Relaxed structures: Fm-3m DyH2(111) on Fm-3m Al(100)

10 cells of DyH2(111) on 15 of Al(100), with [1-21] along [01-3]; the film is strained by +3.3% and −0.6% in the plane and −0.3% along its normal. The learned potential PET-MAD placed the film on the substrate, for up to three pairs of terminations. DFT then relaxed up to 6 Å on each side of the interface, with the rest of the substrate held and the rest of the film rigid, and the same atoms of each slab alone.

The interface (90 Al, 40 Dy and 80 H atoms), relaxed in r2SCAN+rVV10:
210
Lattice="2.8127 5.6254 0 -16.8762 8.4381 0 0 0 35.84" pbc="T T F"
Al -1.409 1.403 6.558
Al -7.034 4.216 6.558
Al -4.221 4.216 6.558
Al -1.409 4.216 6.558
Al 1.404 4.216 6.558
Al -12.659 7.028 6.558
Al -9.847 7.028 6.558
Al -7.034 7.028 6.558
Al -4.221 7.028 6.558
Al -1.409 7.028 6.558
Al -15.472 9.841 6.558
Al -12.659 9.841 6.558
Al -9.847 9.841 6.558
Al -7.034 9.841 6.558
Al -12.659 12.654 6.558
Al -2.815 2.811 8.588
Al -0.002 2.811 8.588
Al -8.441 5.624 8.588
Al -5.628 5.624 8.588
Al -2.815 5.624 8.588
Al -0.003 5.624 8.588
Al 2.81 5.624 8.588
Al -14.066 8.436 8.588
Al -11.253 8.436 8.588
Al -8.441 8.436 8.588
Al -5.628 8.436 8.588
Al -2.815 8.436 8.588
Al -14.066 11.249 8.588
Al -11.253 11.249 8.588
Al -8.441 11.249 8.588
Al -1.407 1.406 10.602
Al -7.032 4.219 10.602
Al -4.219 4.219 10.602
Al -1.407 4.219 10.602
Al 1.406 4.219 10.602
Al -12.657 7.032 10.602
Al -9.845 7.031 10.602
Al -7.032 7.031 10.602
Al -4.219 7.031 10.602
Al -1.407 7.031 10.602
Al -15.47 9.844 10.602
Al -12.657 9.844 10.602
Al -9.845 9.844 10.602
Al -7.032 9.844 10.602
Al -12.657 12.657 10.602
Al -5.641 2.822 12.622
Al -2.819 2.849 12.605
Al -0.011 2.813 12.564
Al -8.432 5.618 12.637
Al -5.638 5.638 12.626
Al -2.818 5.642 12.625
Al 2.804 5.612 12.571
Al -0.008 5.658 12.581
Al -14.049 8.439 12.564
Al -11.245 8.396 12.597
Al -8.441 8.425 12.628
Al -5.631 8.444 12.635
Al -11.237 11.223 12.577
Al -8.442 11.224 12.618
Al -14.063 11.254 12.573
Al 1.369 4.237 14.531
Al -15.474 9.835 14.501
Al -12.639 9.792 14.545
Al -12.609 12.637 14.502
Al -1.399 1.452 14.562
Al -4.246 4.238 14.627
Al -1.368 4.245 14.585
Al -12.683 6.99 14.602
Al -9.863 7.018 14.633
Al -1.393 7.044 14.601
Al -9.88 9.831 14.617
Al -7.041 4.234 14.679
Al -7.05 7.009 14.672
Al -4.237 7.073 14.652
Al -7.05 9.819 14.651
Al -14.055 11.256 16.316
Al -14.041 13.992 16.378
Al -2.702 2.912 16.527
Al -2.713 5.623 16.539
Al 0.12 2.724 16.622
Al 0.123 5.731 16.64
Al -11.391 8.394 16.61
Al -14.147 8.497 16.572
Al -8.597 11.203 16.602
Al -8.475 5.638 16.714
Al -5.612 5.635 16.69
Al -8.566 8.407 16.665
Al -2.739 8.374 16.684
Al -5.642 8.487 16.664
Al -11.385 11.248 16.736
H -11.678 11.12 18.889
H -8.081 5.734 19.018
H -14.81 9.092 19.082
H -4.728 4.027 19.232
H 1.733 4.325 19.151
Dy -0.143 0.619 19.306
Dy -3.559 2.213 19.341
H -1.405 2.334 19.261
Dy -6.859 3.986 19.285
Dy -0.457 4.224 19.322
H -1.688 5.965 19.251
Dy -13.492 7.372 19.333
H -11.362 7.493 19.254
Dy -7.101 7.601 19.32
H -4.99 7.721 19.298
Dy -10.393 9.386 19.314
H -8.277 9.404 19.26
Dy -13.886 11.005 19.302
Dy -10.178 5.698 19.385
Dy -3.816 5.947 19.354
H 0.841 2.474 20.13
H -2.595 4.133 20.148
H 0.521 6.095 20.146
H -9.228 7.568 20.144
H -12.608 9.29 20.11
H -6.169 9.53 20.142
H -9.52 11.244 20.149
H -12.911 12.887 20.098
H -5.944 5.842 20.151
H -2.854 7.819 20.158
H -0.115 0.584 21.584
H -3.493 2.27 21.606
H -6.85 3.958 21.579
H -0.396 4.232 21.588
H -10.223 5.669 21.628
H -3.777 5.927 21.613
H -13.587 7.369 21.592
H -7.12 7.638 21.593
H -10.487 9.326 21.586
H -13.891 11.014 21.585
Dy 0.849 2.482 22.387
Dy -2.535 4.17 22.395
Dy -5.924 5.86 22.398
Dy 0.559 6.134 22.395
Dy -9.266 7.566 22.391
Dy -2.819 7.831 22.402
Dy -12.641 9.266 22.371
Dy -6.176 9.533 22.39
Dy -9.565 11.224 22.395
Dy -12.921 12.902 22.365
H -1.301 2.409 23.069
H -4.683 4.104 23.072
H 1.802 4.382 23.066
H -8.055 5.804 23.081
H -1.588 6.069 23.072
H -11.419 7.498 23.072
H -4.965 7.76 23.071
H -14.789 9.175 23.069
H -8.326 9.466 23.074
H -11.7 11.155 23.077
H 0.855 2.511 24.583
H -2.521 4.199 24.583
H -5.896 5.887 24.583
H 0.574 6.168 24.583
H -9.271 7.574 24.583
H -2.802 7.856 24.583
H -12.646 9.262 24.583
H -6.177 9.543 24.583
H -9.552 11.231 24.583
H -12.927 12.918 24.583
Dy -1.291 2.434 25.32
Dy -4.667 4.122 25.32
Dy 1.803 4.403 25.32
Dy -8.042 5.81 25.32
Dy -1.573 6.091 25.32
Dy -11.417 7.497 25.32
Dy -4.948 7.779 25.32
Dy -14.792 9.185 25.32
Dy -8.323 9.466 25.32
Dy -11.698 11.154 25.32
H -0.063 0.675 26.079
H -3.438 2.363 26.079
H -6.814 4.05 26.079
H -0.344 4.332 26.079
H -10.189 5.738 26.079
H -3.72 6.019 26.079
H -13.564 7.426 26.079
H -7.095 7.707 26.079
H -10.47 9.395 26.079
H -13.845 11.082 26.079
H -1.29 2.448 27.618
H -4.665 4.136 27.618
H 1.804 4.417 27.618
H -8.04 5.824 27.618
H -1.571 6.105 27.618
H -11.415 7.511 27.618
H -4.946 7.793 27.618
H -14.79 9.199 27.618
H -8.321 9.48 27.618
H -11.697 11.168 27.618
Dy -0.056 0.685 28.273
Dy -3.431 2.373 28.273
Dy -6.806 4.06 28.273
Dy -0.337 4.341 28.273
Dy -10.181 5.748 28.273
Dy -3.712 6.029 28.273
Dy -13.557 7.435 28.273
Dy -7.088 7.717 28.273
Dy -10.463 9.404 28.273
Dy -13.838 11.092 28.273
H 0.892 2.576 29.189
H -2.483 4.263 29.189
H -5.858 5.951 29.189
H 0.611 6.232 29.189
H -9.233 7.639 29.189
H -2.764 7.92 29.189
H -12.609 9.326 29.189
H -6.139 9.608 29.189
H -9.515 11.295 29.189
H -12.89 12.983 29.189

The strained slab of Fm-3m DyH2(111) alone (40 Dy and 80 H atoms), relaxed in r2SCAN+rVV10:
120
Lattice="2.8127 5.6254 0 -16.8762 8.4381 0 0 0 24" pbc="T T F"
H -1.345 2.345 6.724
H -4.72 4.033 6.724
H 1.749 4.314 6.724
H -8.095 5.72 6.724
H -1.626 6.002 6.724
H -11.47 7.408 6.724
H -5.001 7.689 6.724
H -14.846 9.096 6.724
H -8.376 9.377 6.724
H -11.752 11.065 6.724
Dy -0.12 0.576 7.653
Dy -3.495 2.264 7.653
Dy -6.87 3.951 7.653
Dy -0.401 4.232 7.653
Dy -10.245 5.639 7.653
Dy -3.776 5.92 7.653
Dy -13.621 7.326 7.653
Dy -7.151 7.608 7.653
Dy -10.527 9.295 7.653
Dy -13.902 10.983 7.653
H 0.831 2.477 8.254
H -2.544 4.165 8.254
H -5.92 5.853 8.254
H 0.55 6.134 8.254
H -9.295 7.54 8.254
H -2.826 7.821 8.254
H -12.67 9.228 8.254
H -6.201 9.509 8.254
H -9.576 11.197 8.253
H -12.951 12.884 8.254
H -0.109 0.598 9.798
H -3.484 2.285 9.798
H -6.859 3.973 9.798
H -0.39 4.254 9.798
H -10.235 5.661 9.798
H -3.765 5.942 9.798
H -13.61 7.348 9.798
H -7.141 7.63 9.798
H -10.516 9.317 9.798
H -13.891 11.005 9.798
Dy 0.841 2.498 10.524
Dy -2.534 4.185 10.524
Dy -5.91 5.873 10.524
Dy 0.56 6.154 10.524
Dy -9.285 7.561 10.524
Dy -2.816 7.842 10.524
Dy -12.66 9.248 10.524
Dy -6.191 9.53 10.524
Dy -9.566 11.217 10.524
Dy -12.941 12.905 10.524
H -1.306 2.424 11.277
H -4.681 4.112 11.277
H 1.788 4.393 11.277
H -8.056 5.799 11.277
H -1.587 6.08 11.277
H -11.431 7.487 11.277
H -4.962 7.768 11.277
H -14.806 9.174 11.277
H -8.337 9.456 11.277
H -11.713 11.143 11.277
H 0.845 2.508 12.753
H -2.531 4.195 12.753
H -5.906 5.883 12.753
H 0.563 6.164 12.753
H -9.281 7.571 12.753
H -2.812 7.852 12.753
H -12.656 9.258 12.753
H -6.187 9.539 12.753
H -9.562 11.227 12.753
H -12.938 12.915 12.753
Dy -1.302 2.431 13.49
Dy -4.677 4.118 13.49
Dy 1.792 4.399 13.49
Dy -8.052 5.806 13.49
Dy -1.583 6.087 13.49
Dy -11.427 7.493 13.49
Dy -4.958 7.775 13.49
Dy -14.803 9.181 13.49
Dy -8.333 9.462 13.49
Dy -11.709 11.15 13.49
H -0.073 0.671 14.25
H -3.449 2.359 14.25
H -6.824 4.046 14.25
H -0.355 4.328 14.25
H -10.199 5.734 14.25
H -3.73 6.015 14.25
H -13.574 7.422 14.25
H -7.105 7.703 14.25
H -10.48 9.391 14.25
H -13.856 11.078 14.25
H -1.3 2.445 15.789
H -4.675 4.132 15.789
H 1.794 4.413 15.789
H -8.05 5.82 15.789
H -1.581 6.101 15.789
H -11.426 7.507 15.789
H -4.956 7.789 15.789
H -14.801 9.195 15.789
H -8.332 9.476 15.789
H -11.707 11.164 15.789
Dy -0.066 0.681 16.443
Dy -3.441 2.369 16.443
Dy -6.817 4.056 16.443
Dy -0.347 4.338 16.443
Dy -10.192 5.744 16.443
Dy -3.723 6.025 16.443
Dy -13.567 7.431 16.443
Dy -7.098 7.713 16.443
Dy -10.473 9.4 16.443
Dy -13.848 11.088 16.443
H 0.882 2.572 17.36
H -2.493 4.26 17.36
H -5.868 5.947 17.36
H 0.601 6.228 17.36
H -9.244 7.635 17.36
H -2.775 7.916 17.36
H -12.619 9.322 17.36
H -6.15 9.604 17.36
H -9.525 11.291 17.36
H -12.9 12.979 17.36
